Relaxed structures from a DFT study of H2O2 adsorbed on bare TiN(100)

They can include metastable forms and reference structures, such as a clean host or a free molecule. Learned potentials proposed many of the starting structures, and made any amorphous part.

A slab (H2N52O2Ti52), relaxed in RPBE with the first 52 atoms held:
108
Lattice="10.896 0 0 0 10.896 0 0 0 23.2691" pbc="T T F"
N 0 0 5.058
Ti 2.095 0.419 5.058
N 4.191 0.838 5.058
Ti 6.286 1.258 5.058
N 8.382 1.676 5.058
Ti 10.477 2.095 5.058
N 1.676 2.514 5.058
Ti 3.772 2.934 5.058
N 5.867 3.353 5.058
Ti 7.962 3.772 5.058
N 10.057 4.191 5.058
Ti 1.258 4.61 5.058
N 3.353 5.029 5.058
Ti 5.448 5.448 5.058
N 7.543 5.867 5.058
Ti 9.639 6.286 5.058
N 0.838 6.706 5.058
Ti 2.934 7.124 5.058
N 5.029 7.543 5.058
Ti 7.124 7.962 5.058
N 9.22 8.382 5.058
Ti 0.419 8.801 5.058
N 2.514 9.22 5.058
Ti 4.61 9.639 5.058
N 6.706 10.057 5.058
Ti 8.801 10.477 5.058
Ti 0 0 7.195
N 2.095 0.419 7.195
Ti 4.191 0.838 7.195
N 6.286 1.258 7.195
Ti 8.382 1.676 7.195
N 10.477 2.095 7.195
Ti 1.676 2.514 7.195
N 3.772 2.934 7.195
Ti 5.867 3.353 7.195
N 7.962 3.772 7.195
Ti 10.057 4.191 7.195
N 1.258 4.61 7.195
Ti 3.353 5.029 7.195
N 5.448 5.448 7.195
Ti 7.543 5.867 7.195
N 9.639 6.286 7.195
Ti 0.838 6.706 7.195
N 2.934 7.124 7.195
Ti 5.029 7.543 7.195
N 7.124 7.962 7.195
Ti 9.22 8.382 7.195
N 0.419 8.801 7.195
Ti 2.514 9.22 7.195
N 4.61 9.639 7.195
Ti 6.706 10.057 7.195
N 8.801 10.477 7.195
Ti 2.101 0.418 9.328
N 4.194 0.836 9.343
Ti 6.293 1.224 9.336
N 8.382 1.667 9.349
Ti 10.477 2.088 9.33
N 1.676 2.512 9.341
Ti 3.774 2.937 9.331
N 5.87 3.348 9.345
Ti 7.962 3.773 9.328
N 10.055 4.196 9.346
Ti 1.256 4.606 9.331
N 3.353 5.031 9.341
Ti 5.448 5.455 9.331
N 7.543 5.876 9.348
Ti 9.633 6.32 9.326
N 0.835 6.706 9.345
Ti 2.928 7.124 9.328
N 5.037 7.547 9.35
Ti 7.155 8.001 9.338
Ti 0.377 8.792 9.322
N 2.513 9.219 9.348
Ti 4.646 9.644 9.322
Ti 8.778 10.437 9.332
N 10.89 10.892 9.347
N 9.22 8.381 9.369
N 6.707 10.057 9.379
Ti 0.008 0 11.346
Ti 4.184 0.836 11.346
Ti 8.384 1.685 11.347
Ti 1.674 2.513 11.349
Ti 5.869 3.363 11.345
Ti 10.057 4.179 11.345
Ti 3.355 5.03 11.35
Ti 7.545 5.864 11.348
Ti 0.84 6.705 11.349
Ti 5.018 7.541 11.349
Ti 2.515 9.219 11.338
N 2.098 0.417 11.516
N 6.282 1.27 11.504
N 10.479 2.094 11.518
N 3.771 2.935 11.517
N 7.964 3.772 11.518
N 1.257 4.608 11.516
N 5.446 5.448 11.517
N 9.645 6.275 11.482
N 2.931 7.124 11.515
N 7.117 7.95 11.47
N 0.43 8.801 11.481
N 4.591 9.634 11.473
N 8.814 10.49 11.452
Ti 6.698 10.059 11.671
Ti 9.231 8.377 11.753
O 9.164 8.432 13.598
O 6.742 9.996 13.595
H 8.394 8.939 13.94
H 6.466 10.759 14.122
